Relaxed structures from a DFT study of an O vacancy near the interface of Hf0.5Zr0.5O2/SiO2 on Si(001)

They can include metastable forms and reference structures, such as a clean host or a free molecule. Learned potentials proposed many of the starting structures, and made any amorphous part.

A periodic cell (H4Hf17O129Si122Zr16, charge +1, net moment 1 μB), relaxed in HSE06:
288
Lattice="10.8885 0 0 0 10.8885 0 1.0861 -0.355 38.0228" pbc="T T T"
O 2.849 2.743 0.249
O 8.311 8.123 0.214
Si 9.449 9.28 0.291
Si 1.983 7.05 0.439
Si 1.589 1.745 0.486
Si 4.02 3.854 0.478
Si 7.194 6.985 0.522
Si 4.072 9.39 0.46
Si 7.442 1.831 0.595
Si 9.139 3.58 0.646
Si 0.217 8.157 1.585
Si 8.438 0.035 1.708
Si 2.809 0.054 1.667
Si 5.66 2.777 1.784
Si 8.282 5.395 1.835
Si 2.985 5.481 1.82
Si 5.612 8.197 1.767
Si 0.064 2.771 1.888
Si 9.758 6.804 3.034
Si 1.504 9.54 3.041
Si 4.24 1.367 3.051
Si 1.511 4.162 3.128
Si 7.009 9.583 3.065
Si 9.738 1.3 3.21
Si 6.918 4.129 3.229
Si 4.325 6.828 3.182
Si 5.61 0.021 4.429
Si 2.893 2.746 4.421
Si 2.891 8.209 4.429
Si 8.377 8.181 4.394
Si 0.219 -0.039 4.516
Si 8.334 2.717 4.482
Si 0.177 5.502 4.487
Si 5.621 5.488 4.585
Si 1.57 1.38 5.82
Si 6.959 1.373 5.812
Si 4.223 4.092 5.834
Si 9.708 4.101 5.818
Si 1.545 6.857 5.812
Si 7.037 6.857 5.841
Si 9.708 9.509 5.821
Si 4.263 9.552 5.808
Si 8.341 0.01 7.138
Si 2.924 0.032 7.187
Si 5.612 2.74 7.162
Si 11.08 2.741 7.166
Si 2.886 5.485 7.162
Si 8.367 5.464 7.194
Si 5.64 8.203 7.174
Si 11.071 8.173 7.186
Si 4.29 1.393 8.546
Si 9.693 1.373 8.5
Si 1.542 4.129 8.516
Si 6.973 4.095 8.519
Si 4.271 6.819 8.518
Si 1.547 9.54 8.521
Si 7.008 9.563 8.528
Si 9.724 6.822 8.559
Si 11.035 -0.008 9.847
Si 5.674 0.04 9.886
Si 8.324 2.721 9.869
Si 2.936 2.801 9.855
Si 5.626 5.457 9.881
Si 11.08 5.459 9.903
Si 2.93 8.194 9.875
Si 8.349 8.193 9.895
Si 1.543 1.393 11.082
Si 9.664 4.101 11.205
Si 1.566 6.836 11.234
Si 6.969 6.832 11.232
Si 4.337 9.547 11.212
Si 7.007 1.373 11.303
Si 4.297 4.118 11.289
Si 9.686 9.552 11.283
Si 2.953 0.103 12.405
Si 11.04 2.669 12.434
Si 2.949 5.531 12.615
Si 8.324 5.484 12.578
Si 5.665 8.195 12.643
Si 11.091 8.191 12.59
Si 8.31 -0.024 12.708
Si 5.659 2.744 12.668
Si 1.508 4.055 13.706
Si 1.657 9.624 13.746
Si 4.263 1.323 13.936
Si 9.77 1.341 13.932
Si 9.713 6.835 13.941
Si 7.002 4.141 14.023
Si 4.243 6.927 14.056
Si 6.985 9.495 14.164
Si 2.605 2.532 15.055
Si 10.918 5.197 15.066
Si 0.55 0.206 15.158
Si 8.713 2.992 15.18
Si 3.27 8.783 15.21
Si 5.076 10.411 15.24
Si 5.849 5.778 15.313
Si 8.222 7.865 15.473
O 1.551 1.413 15.614
O 9.826 4.103 15.68
O 7.045 6.784 15.78
H 0.816 5.819 16.154
O 3.041 3.364 16.387
O 8.148 2.228 16.514
H 5.346 -0.052 16.644
O 11.191 10.262 16.557
O 5.133 5.392 16.728
O 2.479 8.653 16.678
O 8.886 8.119 16.971
Si 1.277 9.37 17.511
Si 2.578 3.415 17.927
Si 7.86 2.733 18.013
O 6.46 3.54 17.976
O 10.02 5.946 18.005
O 1.06 4.014 18.069
Si 5.303 4.653 18.135
Si 9.78 7.536 18.196
O 11.218 8.27 18.224
O 2.647 1.926 18.53
O 9.216 3.503 18.504
O 3.811 4.224 18.634
Si 10.494 4.522 18.622
O 1.962 10.271 18.672
O 7.515 1.498 18.972
O 5.919 5.592 19.312
Si 2.051 0.78 19.468
O 9.035 7.772 19.655
O 11.443 1.279 19.879
O 6.677 10.094 19.992
O 10.722 4.752 20.206
Si 7.55 0.559 20.262
O 9.134 0.242 20.503
O 2.936 0.619 20.812
Si 6.372 5.211 20.814
Si 10.408 1.031 21.061
O 7.822 4.581 21.114
Si 9.211 8.003 21.247
Hf 6.014 8.803 21.296
O 5.293 4.168 21.466
O 6.351 6.672 21.536
O 7.075 1.243 21.642
O 3.274 5.785 21.716
O 10.364 8.966 21.668
Zr 9.728 4.479 21.805
O 10.044 2.409 21.913
O 4.178 8.258 21.972
O 9.344 6.596 22.104
O 7.855 8.564 22.053
O 2.846 3.185 22.17
Si 3.904 4.386 22.218
O 1.589 7.733 22.189
O 11.109 0.306 22.339
Si 3.044 7.206 22.426
O 5.451 10.26 22.59
Hf 3.124 1.069 22.699
O 11.29 4.808 23.162
Zr 0.726 9.255 23.157
O 2.634 10.024 23.33
Zr 7.587 6.619 23.351
Hf 6.58 0.865 23.515
O 4.855 1.906 23.566
O 1.625 1.838 23.755
Hf 10.461 1.566 23.943
O 3.866 4.587 23.883
O 6.477 4.998 23.891
O 8.422 1.961 24.047
O 8.866 4.863 23.973
O 3.355 7.207 24.097
O 5.892 7.586 24.121
Hf 1.857 3.85 24.176
Zr 4.478 9.204 24.162
O 11.483 7.845 24.709
O 10.668 -0.23 24.772
Zr 10.44 6.03 24.751
O 8.732 7.423 24.825
O 6.343 10.132 24.869
Hf 5.053 5.915 25.047
Zr 7.53 3.606 25.067
O 3.846 0.275 25.206
O 11.014 3.076 25.279
O 6.551 1.67 25.548
O 1.397 5.487 25.472
Zr 4.522 2.214 25.719
O 2.704 3.036 25.918
O 5.6 4.01 26.02
Hf 2.168 7.322 26.041
O 3.733 8.751 26.083
O 6.716 6.277 26.402
O 8.719 9.709 26.543
O 3.766 6.029 26.566
O 9.815 5.991 26.652
Zr 6.975 10.609 26.698
Hf 8.352 7.541 26.828
Hf 10.613 10.454 26.817
O 1.512 0.787 26.898
O 1.31 9.129 26.919
O 8.015 3.748 26.962
Zr 3.072 10.461 26.979
O 9.986 1.47 27.101
Hf 0.97 2.731 27.154
O 4.578 1.075 27.497
O 6.552 8.871 27.617
Zr 6.531 4.939 27.968
O 1.917 6.892 28.091
O 9.991 7.896 28.111
O 7.31 1.116 28.178
O 10.439 3.91 28.268
Hf 8.929 2.514 28.431
O 2.267 3.81 28.351
O 4.934 3.728 28.616
Zr 3.395 5.533 28.562
O 8.062 6.16 28.621
Hf 9.999 5.862 28.827
O 5.228 6.472 28.913
O 10.658 10.322 28.932
Zr 0.845 8.499 29.042
O 2.785 9.691 28.95
Zr 5.682 1.878 29.132
O 1.021 1.838 29.447
O 7.349 3.446 29.439
Hf 5.786 8.405 29.45
O 5.296 10.499 29.707
Hf 2.31 3.099 30.239
O 11.101 6.932 30.196
O 9.327 1.859 30.311
O 3.854 1.637 30.364
O 2.83 5.167 30.432
O 7.389 8.292 30.447
Zr 10.921 0.469 30.665
Hf 3.532 10.24 30.663
O 9.603 4.651 30.838
O 4.433 8.479 31.014
O 1.022 9.333 30.96
O 6.017 2.319 31.209
Zr 7.987 3.216 31.479
O 1.959 0.753 31.757
Si 4.559 2.189 31.826
O 1.109 3.679 31.764
Si 7.755 8.415 32.016
O 3.663 3.459 32.086
Si 10.634 4.517 32.067
O 7.052 4.831 32.214
O 9.223 7.855 32.228
Hf 11.216 7.865 32.243
O 9.904 0.057 32.352
O 2.478 7.208 32.402
O 7.497 9.939 32.469
Zr 2.61 5.198 32.612
O 7.92 1.719 32.712
O 11.301 5.831 32.699
O 6.563 7.551 32.809
O 4.263 1.086 32.941
O 3.237 9.786 32.894
Si 8.452 0.24 33.05
O 4.783 5.932 33.112
Hf 4.133 7.941 33.136
Si 2.75 0.416 33.151
O 9.841 3.629 33.187
Si 6.434 5.916 33.207
O 11.207 8.734 34.017
O 2.005 0.823 34.473
O 2.454 5.254 34.54
O 7.261 5.839 34.597
O 8.261 0.14 34.668
Si 10.075 3.492 34.85
O 3.48 7.619 34.964
O 11.598 2.951 35.175
O 9.287 7.497 35.328
O 6.258 1.86 35.38
O 8.909 2.538 35.361
O 3.536 2.662 35.44
O 9.705 4.961 35.39
Si 5.14 3.071 35.546
Si 10.774 8.18 35.47
Si 7.812 1.376 35.623
Si 2.032 2.028 35.581
Si 8.538 6.087 35.592
Si 2.467 6.49 35.593
O 11.859 7.041 35.828
O 10.808 9.25 36.711
O 5.49 3.852 36.932
O 1.922 1.321 37.024
O 2.859 5.902 37.045
O 7.894 6.021 37.069
O 7.982 0.942 37.154
H 10.701 3.641 37.333
H 5.79 9.605 37.261
O 4.074 7.9 38.013

A periodic cell (H4Hf17O129Si122Zr16), relaxed in HSE06:
288
Lattice="10.8885 0 0 0 10.8885 0 1.0861 -0.355 38.0228" pbc="T T T"
O 2.85 2.732 0.087
Si 4.032 3.853 0.138
O 8.329 8.122 0.213
Si 9.466 9.281 0.263
Si 1.597 1.737 0.384
Si 2.012 7.074 0.381
Si 4.112 9.406 0.418
Si 7.217 6.982 0.516
Si 7.49 1.817 0.553
Si 9.175 3.585 0.6
Si 0.248 8.167 1.542
Si 2.832 0.074 1.603
Si 5.656 2.819 1.603
Si 8.477 0.037 1.691
Si 3.057 5.453 1.655
Si 5.639 8.208 1.74
Si 0.109 2.771 1.826
Si 8.322 5.394 1.806
Si 4.276 1.409 2.95
Si 1.578 4.17 3.03
Si 9.797 6.81 2.994
Si 1.535 9.552 2.99
Si 7.04 9.59 3.035
Si 6.914 4.116 3.136
Si 4.344 6.798 3.099
Si 9.784 1.308 3.168
Si 5.633 0.051 4.359
Si 8.346 2.718 4.412
Si 2.931 2.757 4.355
Si 0.234 5.498 4.416
Si 2.917 8.194 4.36
Si 8.409 8.182 4.357
Si 0.255 -0.035 4.478
Si 5.646 5.48 4.521
Si 9.738 4.104 5.746
Si 4.29 9.556 5.736
Si 1.609 1.389 5.769
Si 6.985 1.377 5.765
Si 4.253 4.094 5.788
Si 1.576 6.857 5.766
Si 7.061 6.85 5.789
Si 9.739 9.512 5.784
Si 2.954 0.029 7.136
Si 8.364 0.011 7.099
Si 0.214 2.743 7.112
Si 5.64 2.742 7.122
Si 2.914 5.485 7.122
Si 8.4 5.461 7.142
Si 0.21 8.17 7.147
Si 5.664 8.207 7.119
Si 4.316 1.389 8.507
Si 9.719 1.375 8.461
Si 1.562 4.128 8.476
Si 7.005 4.095 8.48
Si 4.298 6.825 8.477
Si 9.748 6.819 8.522
Si 1.575 9.541 8.482
Si 7.029 9.559 8.49
Si 11.059 -0.009 9.812
Si 8.351 2.72 9.839
Si 2.955 2.796 9.821
Si 5.652 5.459 9.844
Si 2.955 8.194 9.844
Si 5.695 0.036 9.857
Si 11.101 5.454 9.873
Si 8.369 8.188 9.863
Si 1.562 1.392 11.06
Si 9.687 4.097 11.187
Si 1.589 6.833 11.206
Si 6.991 6.826 11.211
Si 4.357 9.547 11.191
Si 7.029 1.371 11.276
Si 4.319 4.118 11.257
Si 9.709 9.549 11.252
Si 2.968 0.099 12.39
Si 11.062 2.665 12.425
Si 5.678 2.743 12.645
Si 2.97 5.529 12.595
Si 8.34 5.473 12.567
Si 5.684 8.189 12.625
Si 11.111 8.185 12.566
Si 8.332 -0.029 12.684
Si 1.534 4.053 13.7
Si 1.671 9.618 13.735
Si 4.279 1.326 13.919
Si 9.784 1.334 13.922
Si 9.732 6.829 13.924
Si 7.014 4.132 14.022
Si 4.26 6.928 14.047
Si 7.009 9.488 14.145
Si 2.625 2.531 15.061
Si 10.933 5.189 15.056
Si 0.562 0.195 15.152
Si 8.723 2.975 15.189
Si 3.284 8.789 15.209
Si 5.099 10.411 15.218
Si 5.858 5.775 15.319
Si 8.248 7.858 15.466
O 1.567 1.404 15.585
O 9.838 4.094 15.656
O 7.065 6.779 15.757
H 0.825 5.81 16.148
O 3.041 3.335 16.41
O 8.177 2.211 16.527
H 5.375 -0.048 16.619
O 11.215 10.269 16.559
O 5.141 5.413 16.736
O 2.504 8.681 16.68
O 8.915 8.106 16.958
Si 1.299 9.387 17.532
O 6.478 3.553 17.923
Si 7.869 2.734 18.026
Si 2.585 3.4 17.96
O 10.048 5.946 18.011
O 1.07 4.013 18.09
Si 5.321 4.656 18.142
Si 9.8 7.535 18.205
O 11.236 8.275 18.217
O 9.227 3.508 18.5
O 2.649 1.924 18.587
O 3.828 4.22 18.631
Si 10.505 4.523 18.656
O 1.976 10.283 18.697
O 7.486 1.527 19.005
O 5.938 5.572 19.328
Si 2.061 0.777 19.541
O 9.04 7.779 19.647
O 11.443 1.26 19.924
O 6.649 10.114 20.019
O 10.717 4.752 20.233
Si 7.528 0.577 20.299
O 9.116 0.265 20.504
Si 6.375 5.217 20.848
O 2.931 0.617 20.887
Si 10.388 1.036 21.1
O 7.823 4.578 21.134
Si 9.212 8.014 21.248
Hf 6 8.825 21.344
O 5.283 4.186 21.494
O 6.359 6.692 21.541
O 10.385 8.966 21.635
O 7.065 1.244 21.686
O 3.263 5.785 21.739
O 10.038 2.425 21.931
Zr 9.728 4.488 21.855
O 4.158 8.259 21.963
O 9.336 6.61 22.106
O 7.865 8.59 22.055
O 2.859 3.173 22.222
O 1.567 7.714 22.221
Si 3.895 4.391 22.261
O 11.046 0.299 22.387
Si 3.032 7.209 22.448
O 5.438 10.275 22.639
Hf 3.137 1.069 22.801
O 11.287 4.799 23.208
Zr 0.704 9.249 23.179
O 2.6 9.998 23.329
Zr 7.588 6.653 23.378
Hf 6.586 0.877 23.583
O 4.881 1.933 23.629
O 1.599 1.84 23.78
O 3.847 4.612 23.917
O 6.472 5.035 23.892
Hf 10.443 1.573 23.995
O 8.859 4.895 23.989
O 8.415 2.003 24.058
O 3.352 7.222 24.119
O 5.885 7.624 24.122
Hf 1.853 3.843 24.249
Zr 4.45 9.222 24.195
O 11.478 7.849 24.74
O 10.634 -0.231 24.806
Zr 10.431 6.043 24.798
O 8.724 7.46 24.848
O 6.248 10.181 24.959
Zr 7.514 3.637 25.095
Hf 5.043 5.939 25.062
O 3.721 0.329 25.163
O 11.008 3.072 25.332
O 1.388 5.494 25.521
O 6.578 1.705 25.585
Zr 4.541 2.2 25.801
O 2.711 3.024 25.976
O 5.59 4.034 26.002
Hf 2.159 7.325 26.091
O 3.711 8.775 26.105
O 6.703 6.279 26.401
O 3.766 6.04 26.596
O 8.631 9.759 26.607
O 9.783 6.002 26.671
Zr 6.837 -0.236 26.833
O 1.473 0.781 26.943
Hf 8.306 7.586 26.856
Hf 10.544 10.45 26.853
O 7.984 3.753 27.001
O 1.279 9.123 26.959
Zr 3.035 10.474 27.002
O 9.944 1.472 27.153
Hf 0.937 2.719 27.244
O 4.721 0.898 27.43
O 6.526 8.816 27.641
Zr 6.495 4.928 27.968
O 1.913 6.878 28.137
O 9.965 7.912 28.124
O 7.275 1.152 28.26
O 10.391 3.925 28.281
O 2.249 3.766 28.428
Hf 8.876 2.512 28.483
O 4.92 3.661 28.538
Zr 3.358 5.469 28.592
O 8.02 6.171 28.623
Hf 9.953 5.861 28.835
O 5.207 6.407 28.94
O 10.621 10.327 28.938
O 2.785 9.709 28.987
Zr 11.711 8.508 29.068
Zr 5.619 1.895 29.32
O 0.922 1.871 29.447
O 7.283 3.448 29.524
Hf 5.785 8.337 29.475
O 5.428 10.471 29.736
O 3.749 1.502 29.986
O 11.078 6.916 30.205
Hf 2.369 2.943 30.317
O 9.255 1.865 30.365
O 2.949 5.046 30.49
O 7.396 8.214 30.462
Hf 3.638 10.368 30.622
Zr 10.885 0.48 30.658
O 9.529 4.662 30.827
O 4.446 8.481 31.003
O 11.762 9.344 30.975
O 5.83 2.512 31.432
Zr 7.909 3.224 31.522
O 1.95 0.843 31.673
O 1.046 3.679 31.735
Si 10.571 4.497 32.037
Si 7.731 8.405 32.026
Hf 11.169 7.848 32.232
O 3.503 3.354 32.273
O 7.067 4.887 32.274
O 2.408 7.18 32.335
O 9.182 7.83 32.288
O 9.901 0.098 32.375
O 7.49 9.946 32.418
Zr 2.501 5.151 32.583
O 11.226 5.799 32.711
O 7.825 1.689 32.751
Si 4.838 2.572 32.765
O 6.527 7.593 32.846
O 3.156 9.797 32.771
O 4.239 1.039 32.941
Si 8.439 0.23 33.03
Hf 4.051 7.94 33.044
Si 2.716 0.438 33.07
O 4.759 5.942 33.123
O 9.765 3.594 33.153
Si 6.399 5.968 33.232
O 11.19 8.706 34.019
O 1.881 0.749 34.379
O 2.425 5.242 34.531
O 7.188 5.868 34.648
O 8.316 0.055 34.652
Si 9.988 3.45 34.808
O 3.4 7.658 34.906
O 11.504 2.884 35.142
Si 5.082 2.776 35.234
O 3.446 2.525 35.336
O 8.806 2.516 35.337
O 6.224 1.597 35.417
O 9.64 4.92 35.366
O 9.263 7.476 35.354
Si 1.931 1.932 35.496
Si 2.441 6.5 35.544
Si 10.754 8.157 35.46
Si 7.818 1.258 35.609
Si 8.502 6.07 35.591
O 11.823 7.011 35.847
O 5.411 3.756 36.533
O 10.802 9.249 36.69
O 1.864 1.257 36.965
O 2.881 5.931 36.998
O 8.074 0.843 37.136
O 7.891 5.992 37.09
H 5.846 9.618 37.228
H 10.735 3.662 37.293
O 4.107 7.927 37.972
